Computed properties of Fr2AsOCl4F (I4mm)

Fr2AsOCl4F was built from Fr2AsOF5 (I4mm; itself a constructed crystal) by replacing 80% of the F by Cl in an ordered pattern.

Method
r2SCAN: meta-GGA DFT (our DFT code), gave the structure
HSE06: hybrid DFT (our DFT code), at the r2SCAN geometry
PBEsol: plane-wave DFT (our DFT code), relaxed for itself
PET-MAD-S 1.6: machine-learned potential, relaxed for itself

Computing times, on virtual CPUs of a shared AMD EPYC server
Method | k-points | One run
r2SCAN (our DFT code) | 6×6×6 | 74 s on 1 CPU
PBEsol (our DFT code) | 6×6×6 | 71 s on 1 CPU
r2SCAN+D3(BJ) (our DFT code) | 6×6×6 | 55 s on 1 CPU
HSE06 (our DFT code) | 3×3×3 | 44 s on 2 CPUs
HSE06+BSE (VASP) | 5×5×5 | not given
PET-MAD-S 1.6 | n/a | under 1 s on 1 CPU
One run is the wall time to compute the 9-atom cell from scratch, at fixed geometry with those k-points, plus any analysis of its bands, orbitals and charges, which differs between methods. The time of a method with +BSE in its name includes its semilocal bands and screening, but not the run whose gap it borrows.

Structure
{"space_group": "I4mm (No. 107)", "abc_angstrom": [7.022, 7.022, 10.791], "angles": [90, 90, 90], "sites": [["O", "2a", 0, 0, 0.0808], ["F", "2a", 0, 0, 0.4021], ["Cl", "8c", 0.2351, 0.2351, 0.2567], ["As", "2a", 0, 0, 0.2342], ["Fr", "4b", 0, 0.5, 0.006]]}

As has 4 Cl at 2.35, 1 F at 1.81 and 1 O at 1.66 Å.

Properties
Band gap (eV): r2SCAN gives 2.33, HSE06 gives 3.39, PBEsol gives 1.81
Formation energy (eV/atom): r2SCAN gives −1.610, PBEsol gives −1.472
Volume per atom (Å³): r2SCAN gives 29.56, PBEsol gives 28.48, PET-MAD-S 1.6 gives 27.58
Harmonic-mean electron mass (m_e): r2SCAN gives 0.880, PBEsol gives 0.816
Long-wavelength refractive index: r2SCAN gives 1.64, PBEsol gives 1.71

In r2SCAN the gap is nearly direct; the valence edge is mainly O p and Cl p. Excitons were added by the Bethe-Salpeter equation (HSE06+BSE, in VASP), on r2SCAN bands moved rigidly to the gap of HSE06. In tests, such excitons' binding energies lay 10 to 90% above those of published calculations. The ions are held still. In a polar crystal their screening weakens the real binding, at times severalfold if it is well under 1 eV. HSE06's gap is often 1 to 3 eV too narrow in a wide-gap crystal, and about 1 eV in a thin film, which puts the excitons too low by as much, and an index up to 15% too high. In HSE06+BSE, the lowest direct exciton's binding energy is 2.26 eV and the lowest bright exciton's energy is 1.15 eV. The binding energy counts from the smallest direct gap, and that exciton is bright.

Stability
At 0 K, r2SCAN finds a vibration that is very soft or unstable. Its r2SCAN energy of mixing from Fr2AsOF5 and Fr2AsOCl5 in the I4mm structure is +6 meV/atom.